Relaxed structures: amorphous C84H11Si5 at 2.723 g/cm³

A learned potential made each cell by melting and quenching, and DFT then relaxed it at 0 K.

A cell of the glass, at a fixed density (C90H12Si5), relaxed in r2SCAN+rVV10:
107
Lattice="9.0946 0 0 0 9.0946 0 0 0 9.0946" pbc="T T T"
C 8.766 4.897 0.039
H 0.872 1.769 0.059
C 0.843 2.837 0.162
H 4.228 4.698 0.289
C 4.961 6.629 0.289
C 3.597 7.146 0.262
C 5.103 5.33 0.404
C 0.86 5.713 0.408
C 6.174 7.573 0.356
H 2.358 1.232 0.55
C 5.404 2.567 0.502
C 6.412 4.679 0.484
C 4.607 0.331 0.785
C 1.833 3.498 0.933
C 7.305 6.763 0.876
C 1.864 4.857 1.058
C 7.157 0.65 1.224
C 8.489 7.609 1.219
C 0.627 6.984 1.3
C 5.963 8.757 1.312
C 2.517 1.237 1.624
C 2.924 6.967 1.566
C 8.354 8.941 1.646
C 1.746 7.76 1.735
C 3.757 0.549 1.864
C 5.699 2.543 1.964
C 2.581 2.79 2.009
C 6.826 4.658 1.996
C 2.682 5.53 2.071
C 6.963 1.798 2.228
C 6.851 6.117 2.199
C 1.644 0.138 2.328
H 4.915 1.965 2.446
C 8.162 2.667 2.372
C 8.127 4.068 2.383
C 0.223 0.501 2.592
C 5.759 3.893 2.687
Si 3.87 4.102 2.697
C 0.135 1.953 2.832
C 6.099 8.282 2.986
C 3.785 0.023 3.142
C 9.086 4.705 3.325
C 6.386 6.789 3.25
Si 1.271 3.226 3.393
Si 1.298 6.016 3.409
C 8.698 8.704 3.643
C 2.412 0.133 3.679
C 6.875 1.383 3.693
C 4.904 8.683 3.738
C 7.201 9.033 3.933
H 2.202 1.108 4.155
C 5.967 3.701 4.236
C 0.515 7.699 4.229
C 6.48 2.295 4.615
C 4.412 3.861 4.56
C 1.936 8.164 4.562
C 6.23 6.225 4.739
C 8.486 4.892 4.845
H 4.052 1.847 4.938
C 3.891 5.194 4.947
C 6.867 4.784 5.045
C 2.342 5.284 5.074
C 4.728 6.237 5.1
C 1.725 3.873 5.19
C 5.07 8.681 5.197
C 6.662 8.642 5.345
C 3.997 2.78 5.514
C 2.664 7.522 5.511
C 0.274 3.928 5.554
C 7.019 7.213 5.648
H 4.672 0.486 5.653
Si 8.956 6.835 5.743
C 4.199 7.505 5.712
C 2.541 2.896 5.885
C 6.568 2.005 6.084
C 1.923 6.306 6.125
C 8.885 2.914 6.298
C 7.23 0.585 6.364
C 8.85 0.537 6.509
C 0.533 1.725 6.546
C 1.992 1.858 6.577
C 6.788 4.414 6.634
C 5.003 2.548 6.702
C 7.512 3.011 6.806
H 4.369 7.391 6.788
C 0.302 8.398 6.85
C 6.801 6.935 7.088
C 2.978 1.109 7.353
C 5.52 3.841 7.363
H 4.709 4.558 7.468
C 7.129 5.685 7.52
C 4.277 1.655 7.646
C 6.945 0.21 7.787
C 1.358 8.296 7.909
Si 2.032 6.532 8.038
C 6.601 8.019 8.063
H 4.533 8.471 8.07
C 2.612 9.088 8.069
C 7.53 2.745 8.379
H 8.561 0.921 8.735
C 7.504 1.179 8.818
C 6.195 3.457 8.757
H 0.722 8.464 8.798
C 3.734 8.5 8.813
C 8.801 3.513 8.878
C 4.762 1.545 9.012
C 7.457 5.56 8.988

A cell of the glass, at a fixed density (C92H12Si6), relaxed in r2SCAN+rVV10:
110
Lattice="9.2209 0 0 0 9.2209 0 0 0 9.2209" pbc="T T T"
C 1.01 2.969 0
C 1.899 6.235 0.089
C 0.137 0.026 0.318
C 6.116 2.192 0.41
C 7.816 9.166 0.413
Si 5.574 5.559 0.643
C 7.409 7.708 0.558
C 0.55 4.232 0.675
C 1.67 2.042 0.817
C 3.687 8.486 0.775
C 3.438 3.701 0.878
C 4.955 0.06 0.96
H 2.889 9.175 0.984
C 1.088 0.816 1.135
C 8.276 4.101 1.061
C 2.902 6.094 1.072
H 9.051 6.635 1.23
C 7.127 1.934 1.378
C 2.743 2.597 1.502
H 1.129 4.388 1.586
C 3.638 4.937 1.616
H 4.716 6.977 1.681
C 8.171 7.081 1.724
C 3.639 7.254 1.667
C 7.217 0.541 1.769
C 8.021 2.853 1.836
C 5.829 0.006 1.989
H 5.352 3.29 2.09
Si 7.334 5.43 2.108
C 1.591 0.23 2.322
C 8.842 8.136 2.614
C 3.163 2.02 2.675
C 1.047 8.215 2.709
C 8.259 0.193 2.791
C 4.24 4.856 2.905
C 8.745 2.591 3.019
C 2.599 0.805 3.057
C 5.045 3.554 3.108
C 3.409 7.257 3.207
H 6.13 7.543 3.218
C 5.658 8.549 3.283
C 8.864 1.288 3.531
C 4.126 2.461 3.55
C 1.925 7.499 3.607
C 0.161 3.642 3.661
C 8.623 4.834 3.914
C 7.094 4.889 3.892
C 3.748 5.866 3.922
C 4.27 8.294 3.855
C 6.237 3.655 3.997
C 1.394 6.193 3.997
C 3.311 0.211 4.213
C 2.395 5.346 4.231
C 0.046 5.953 4.389
C 6.415 0.041 4.516
C 0.356 1.201 4.745
C 4.235 1.459 4.682
C 1.107 3.419 4.727
C 5.753 1.307 4.754
C 2.065 8.448 4.904
C 6.348 2.676 4.98
C 2.191 4.222 5.041
H 4.829 4.033 5.128
Si 8.166 8.538 5.216
C 0.741 9.152 5.324
C 4.409 5.996 5.365
C 8.602 6.708 5.437
Si 5.237 7.849 5.406
C 0.853 2.301 5.484
Si 6.904 5.998 5.513
H 3.888 1.854 5.65
C 4.446 4.591 5.983
C 2.453 7.561 6.035
C 3.073 3.936 6.091
C 6.632 3.138 6.312
C 3.829 7.101 6.334
H 0.861 0.116 6.391
H 8.11 1.725 6.356
C 6.932 4.581 6.636
H 3.733 0.014 6.71
C 1.351 2.37 6.836
C 6.461 7.454 6.78
C 2.68 2.915 6.947
C 0.117 6.708 6.864
C 5.506 4.274 7.006
C 1.573 7.131 6.972
C 7.488 2.198 7.117
C 7.59 8.444 7.066
H 2.296 0.518 7.554
C 3.323 0.191 7.703
C 8.016 4.616 7.701
C 8.798 7.845 7.663
C 9.171 5.527 7.828
C 4.244 7.186 7.764
C 8.378 3.09 7.887
C 3.563 2.533 8.03
C 0.528 2.647 7.989
C 5.615 7.301 7.952
Si 6.943 0.657 8.1
C 4.061 1.317 8.28
C 5.213 4.234 8.461
C 1.889 7.484 8.454
C 3.313 8.111 8.525
C 0.562 8.318 8.607
C 3.961 3.614 8.86
C 0.806 5.357 8.932
C 7.642 3.87 8.952
C 5.249 1.063 9.132
C 6.259 3.414 9.051
C 6.325 7.082 9.197

A cell of the glass, at a fixed density (C91H12Si5), relaxed in r2SCAN+rVV10:
108
Lattice="9.124 0 0 0 9.124 0 0 0 9.124" pbc="T T T"
C 5.621 4.185 0.035
C 1.316 6.391 0.335
C 9.099 3.955 0.351
C 6.027 1.9 0.504
C 6.513 8.32 0.519
C 3.451 3.238 0.607
C 8.801 0.606 0.674
C 6.706 3.248 0.653
C 2.082 7.612 0.783
C 4.027 8.611 0.848
C 4.448 4.103 0.911
C 7.231 5.927 1.015
C 4.105 6.287 1.291
H 6.311 9.018 1.33
C 2.037 1.487 1.372
C 7.12 7.338 1.41
H 1.339 8.139 1.365
C 2.658 2.683 1.616
C 0.092 4.559 1.669
C 0.902 5.83 1.698
C 3.341 7.467 1.67
C 5.446 1.409 1.787
C 4.561 0.362 1.923
C 4.099 5.078 1.906
C 9.095 0.398 2.028
C 7.076 3.625 2.009
C 7.791 4.894 2.055
H 1.825 5.654 2.241
H 0.372 6.6 2.26
C 1.218 0.963 2.433
H 0.468 3.828 2.386
C 7.542 7.707 2.66
C 2.746 3.282 2.896
C 6.1 1.746 3.012
C 6.983 2.813 3.078
C 3.413 4.492 3.09
C 3.581 7.739 3.127
C 4.57 8.699 3.144
C 8.291 8.868 3.069
C 7.744 5.353 3.427
C 7.323 6.661 3.606
C 1.433 1.295 3.741
H 4.093 1.79 3.96
C 2.21 2.536 4.093
H 0.861 4.247 4.086
H 1.975 6.882 4.07
C 6.041 1.028 4.193
C 5.456 8.915 4.205
C 7.735 3.128 4.318
C 2.977 7.238 4.348
C 8.504 9.094 4.433
H 5.282 3.404 4.549
C 7.494 4.563 4.519
C 3.768 4.798 4.452
C 8.937 2.521 4.671
C 1.033 3.392 4.744
C 6.54 6.669 4.686
C 0.36 1.079 4.795
C 3.562 2.222 4.798
C 4.341 3.546 5.094
C 3.621 6.079 5.184
C 6.116 7.974 5.186
C 6.55 5.352 5.326
C 7.569 8.605 5.525
C 3.577 1.201 5.941
Si 2.417 8.443 5.939
Si 6.659 1.11 5.962
C 1.326 3.878 6.103
C 5.534 5.123 6.232
Si 2.026 5.583 6.155
C 1.038 0.847 6.262
C 1.137 7.105 6.255
C 4.669 6.349 6.437
H 2.167 3.279 6.471
C 4.791 3.879 6.529
C 5.542 7.604 6.552
C 2.337 1.398 6.727
C 7.977 7.782 6.702
C 4.921 0.957 6.847
H 7.306 3.573 6.986
H 8.868 4.852 7.015
C 0.279 3.894 7.186
C 6.825 7.186 7.195
C 0.104 7.269 7.209
C 7.889 1.52 7.318
C 0.134 0.896 7.403
C 8.096 3.057 7.544
C 3.625 4.06 7.467
C 4.8 8.591 7.523
C 3.362 8.05 7.629
C 3.003 5.303 7.824
C 3.878 6.502 7.785
C 2.525 1.771 8.046
Si 5.172 2.514 7.96
C 6.954 6.179 8.087
C 3.392 2.846 8.348
C 0.935 4.194 8.501
C 0.124 6.759 8.562
C 0.587 0.769 8.732
C 1.866 5.214 8.682
C 8.06 6.19 8.908
Si 7.245 0.712 8.957
C 7.976 3.384 8.986
C 6 5.621 9.045
C 2.79 8.63 9.011
C 2.021 0.883 9.094
C 4.801 6.55 9.081
C 5.159 8.067 9.064

A cell of the glass, at a fixed density (C92H12Si6), relaxed in r2SCAN+rVV10:
110
Lattice="9.2209 0 0 0 9.2209 0 0 0 9.2209" pbc="T T T"
C 3.368 5.623 0.013
C 8.64 2.019 0.115
C 7.453 1.295 0.226
C 2.772 6.924 0.219
C 4.217 3.663 0.392
Si 0.67 8.48 0.413
C 1.441 3.168 0.712
C 3.865 7.83 0.778
C 0.075 2.878 0.99
C 1.944 4.436 0.995
C 0.898 5.522 0.98
C 3.383 4.699 1.145
Si 6.859 4.836 1.122
C 1.563 6.89 1.097
C 5.481 0.636 1.166
C 6.765 6.7 1.394
C 6.681 1.327 1.57
C 3.403 8.965 1.56
C 4.248 0.828 1.791
Si 8.176 7.923 1.808
Si 5.042 6.866 1.982
C 8.797 3.604 2.177
C 0.136 5.027 2.188
C 6.352 2.614 2.306
C 2.252 8.809 2.297
C 3.946 5.327 2.404
C 7.223 0.15 2.482
C 1.844 7.348 2.509
C 3.93 1.987 2.555
C 7.335 3.685 2.582
C 5.028 2.981 2.679
C 1.858 0.732 3.043
H 0.056 3.085 3.008
C 2.602 1.981 3.1
C 0.392 7.269 3.139
C 4.867 4.38 3.152
C 0.033 5.745 3.323
C 3.111 6.438 3.261
C 4.482 7.205 3.702
C 0.745 0.549 3.831
C 1.988 3.021 3.857
H 2.483 3.982 3.89
C 7.013 9.108 3.855
C 5.854 5.056 3.964
C 7.182 4.27 4.128
H 2.633 5.948 4.112
C 0.293 8.395 4.219
C 4.502 8.568 4.19
C 5.56 6.36 4.398
C 0.74 2.855 4.501
C 8.56 5.069 4.528
C 5.755 0.069 4.646
C 0.203 1.572 4.591
C 8.078 8.654 4.662
H 8.193 7.053 4.768
C 3.472 9.131 4.884
C 5.234 1.404 5.135
C 6.988 3.308 5.332
C 1.213 7.892 5.345
C 0.092 3.961 5.373
C 3.973 1.053 5.54
C 8.462 6.249 5.453
C 2.55 8.188 5.526
H 3.995 3.449 5.594
C 6.071 6.981 5.643
C 8.749 1.242 5.811
C 5.979 2.467 5.753
C 8.088 0.07 5.971
H 1.549 1.237 6.014
C 0.66 6.677 5.999
C 5.945 8.447 6.021
C 1.302 4.326 6.134
C 1.692 5.648 6.17
C 3.445 7.292 6.247
H 4.952 5.161 6.261
C 8.078 3.461 6.414
C 3.028 6.01 6.434
C 7.269 6.423 6.355
C 2.201 3.328 6.459
C 3.607 3.645 6.628
C 4.926 7.467 6.593
C 2.062 1.844 6.727
C 8.622 2.16 6.849
H 6.956 5.468 6.767
C 3.455 1.364 6.851
C 4.066 5.041 6.879
C 7.15 8.843 7.037
C 5.652 2.526 7.244
C 7.666 7.458 7.424
H 3.502 0.459 7.476
C 4.167 2.506 7.467
H 6.053 1.592 7.663
C 7.478 4.08 7.745
Si 0.199 7.161 7.865
C 1.432 1.807 8.047
C 6.228 3.615 8.009
C 5.108 6.943 8.032
C 0.05 1.899 8.068
H 0.719 4.766 8.195
C 4.474 5.535 8.288
C 6.857 0.383 8.488
H 2.53 7.363 8.46
C 3.603 2.729 8.844
C 7.94 5.008 8.8
C 0.154 5.473 8.805
Si 6.828 6.641 8.765
C 4.823 8.066 8.948
C 2.226 2.364 9.071
C 5.43 4.328 9.064
C 5.663 9.135 9.164

A cell of the glass, at a fixed density (C91H12Si5), relaxed in r2SCAN+rVV10:
108
Lattice="9.124 0 0 0 9.124 0 0 0 9.124" pbc="T T T"
C 1.938 0.16 0.046
C 3.474 3.938 0.031
C 5.884 3.261 0.083
H 6.927 0.811 0.202
C 2.474 1.597 0.17
C 7.096 3.919 0.425
C 6.202 7.387 0.394
C 8.552 7.449 0.43
C 9.064 6.197 0.636
C 4.603 7.584 0.569
C 3.927 1.705 0.787
C 4.542 3.121 0.824
C 8.915 0.981 0.853
C 2.223 3.729 0.899
C 5.991 6.024 0.925
C 1.663 2.486 1.003
C 4.549 6.113 1.014
C 7.509 0.523 1.082
C 7.402 8.081 1.131
C 2.325 8.557 1.302
C 6.899 5.056 1.351
C 4.449 0.729 1.548
C 3.843 8.488 1.518
C 0.461 1.89 1.608
C 9.013 5.449 1.899
C 2.194 4.587 2.038
H 7.348 7.767 2.175
C 6.933 1.18 2.265
C 4.67 3.517 2.332
H 5.558 4.163 2.37
C 7.745 5.408 2.49
C 2.026 8.07 2.541
C 5.501 1.006 2.627
C 1.073 5.088 2.593
C 3.413 4.282 2.877
C 3.488 7.83 2.91
C 0.04 1.956 3.034
Si 4.269 6.092 3.041
C 7.703 1.677 3.241
H 9.109 8.366 3.214
C 4.964 2.324 3.324
H 0.553 1.042 3.387
C 0.922 7.891 3.521
C 5.44 9.011 3.665
C 7.324 5.619 3.841
C 3.6 2.054 3.889
C 2.793 3.288 3.964
C 4.062 8.733 4.023
Si 0.788 6.077 4.101
C 3.217 0.82 4.226
C 6.063 6.422 4.207
C 6.381 8.07 4.188
Si 0.929 2.971 4.304
H 5.427 4.443 4.3
C 7.078 1.788 4.574
C 5.869 2.429 4.656
C 8.386 5.457 4.982
H 4.061 8.181 4.985
C 1.437 8.298 4.95
C 7.399 8.483 4.985
C 2.098 0.528 5.102
Si 3.265 4.529 5.187
C 5.105 4.552 5.332
Si 2.551 6.707 5.36
C 7.619 0.771 5.545
C 9.078 4.047 5.51
C 1.133 1.606 5.574
H 8.224 3.396 5.744
C 5.613 5.966 5.667
C 5.332 3.201 5.813
H 4.752 6.592 5.923
H 2.646 0.311 6.026
C 8.123 7.732 6.027
C 9.086 0.77 6.132
C 0.417 8.354 6.093
C 7.98 6.256 6.198
C 2.437 4.338 6.836
C 6.607 6.066 6.832
C 5.422 0.192 6.889
C 6.856 0.565 6.88
C 4.435 1.171 6.856
C 0.958 3.821 6.909
C 1.261 2.281 7.014
H 8.663 5.966 6.963
C 4.699 2.632 7.05
C 2.479 5.883 7.076
C 3.241 0.827 7.394
H 6.562 5.14 7.411
C 0.793 7.713 7.429
C 5.171 8.093 7.438
C 7.557 8.329 7.381
C 0.135 1.449 7.549
C 6.945 1.854 7.626
C 3.345 3.326 7.694
C 1.273 6.455 7.697
C 2.519 2.052 7.817
C 6.408 7.378 7.785
C 8.153 2.328 7.988
C 5.835 2.61 7.99
C 3.478 6.254 8.098
C 2.878 8.78 8.069
C 0.281 4.327 8.213
C 3.951 7.706 8.239
C 8.853 8.228 8.327
C 0.607 5.608 8.639
C 8.275 3.565 8.692
C 0.411 0.439 8.753
C 3.78 5.401 9.093

A cell of the glass, at a fixed density (C91H12Si5), relaxed in r2SCAN+rVV10:
108
Lattice="9.124 0 0 0 9.124 0 0 0 9.124" pbc="T T T"
C 7.829 2.138 0.29
H 5.015 1.481 0.409
C 6.516 2.949 0.416
C 6.988 5.33 0.493
C 4.794 6.288 0.62
C 3.164 0.633 0.65
C 0.326 5.156 0.702
C 4.371 9.007 0.691
C 3.403 6.57 0.8
C 1.057 6.612 1.061
C 1.121 2.669 1.228
C 5.641 5.322 1.186
Si 7.757 7.919 1.153
C 1.281 4.152 1.332
C 8.122 4.971 1.442
C 8.74 2.343 1.493
H 3.721 2.959 1.496
C 2.378 6.075 1.55
C 2.394 0.505 1.934
C 6.421 3.266 2.003
C 0.295 7.617 2.014
C 4.605 8.525 1.963
C 2.209 4.759 2.095
C 8.003 3.55 2.187
C 5.437 4.429 2.162
C 2.047 1.934 2.328
C 0.935 9.053 2.281
H 6.301 1.188 2.468
C 9.018 1.202 2.455
C 3.374 2.689 2.502
Si 6.098 7.711 2.635
C 5.953 2.148 2.898
C 3.511 8.932 2.888
H 8.149 0.806 2.984
H 2.391 7.141 2.981
C 3.038 4.102 3.115
C 4.484 1.996 3.182
C 4.409 4.778 3.215
Si 7.883 5.632 3.233
C 0.985 1.73 3.413
C 0.024 7.057 3.432
C 8.563 3.844 3.643
H 0.843 6.336 3.628
C 2.919 7.753 3.721
C 1.053 0.196 3.812
C 4.119 0.824 3.965
Si 4.401 6.572 4.056
C 0.813 3.053 4.198
C 6.575 2.304 4.291
C 2.27 3.716 4.375
C 5.828 7.953 4.434
C 6.537 4.905 4.522
C 0.273 8.196 4.456
H 3.267 1.073 4.604
C 4.994 4.801 4.61
C 1.891 8.383 4.61
C 7.411 3.539 4.667
C 5.216 0.224 4.911
C 6.293 1.3 5.156
H 8.956 1.587 5.269
H 0.014 6.195 5.298
C 6.651 7.258 5.435
C 0.299 2.547 5.522
C 3.118 3.358 5.464
C 6.83 5.913 5.53
C 4.451 3.926 5.671
H 2.554 5.87 5.842
C 8.877 8.304 5.863
C 8.228 3.356 6.011
C 2.087 8.498 6.051
C 0.341 5.771 6.22
C 4.653 8.993 6.266
C 6.953 1.291 6.408
C 1.728 5.494 6.422
C 2.624 2.492 6.517
C 7.493 7.923 6.484
C 1.245 2.281 6.607
C 0.832 8.429 6.716
C 3.345 8.467 6.673
C 8.545 4.668 6.789
C 7.205 5.424 6.846
C 7.657 2.326 6.896
C 5.124 3.722 6.902
C 6.899 0.052 7.203
C 5.479 8.954 7.339
C 6.219 4.46 7.471
C 7.613 6.701 7.545
C 3.397 2.093 7.609
C 9.057 6.511 7.636
C 4.667 2.69 7.839
H 2.146 3.945 7.835
C 1.793 4.971 7.773
C 0.718 2.242 7.897
C 3.563 7.954 7.935
C 0.563 7.842 8.025
C 8.448 2.164 8.095
C 0.337 5.164 8.257
H 2.549 5.477 8.365
C 4.877 8.326 8.507
Si 7.964 0.328 8.701
C 2.75 1.524 8.8
C 6.626 4.213 8.763
C 6.991 6.733 8.94
C 5.544 7.08 8.929
C 2.789 7.413 8.917
C 1.524 2.153 9.02
C 5.353 2.314 8.956
C 1.455 7.454 9.032
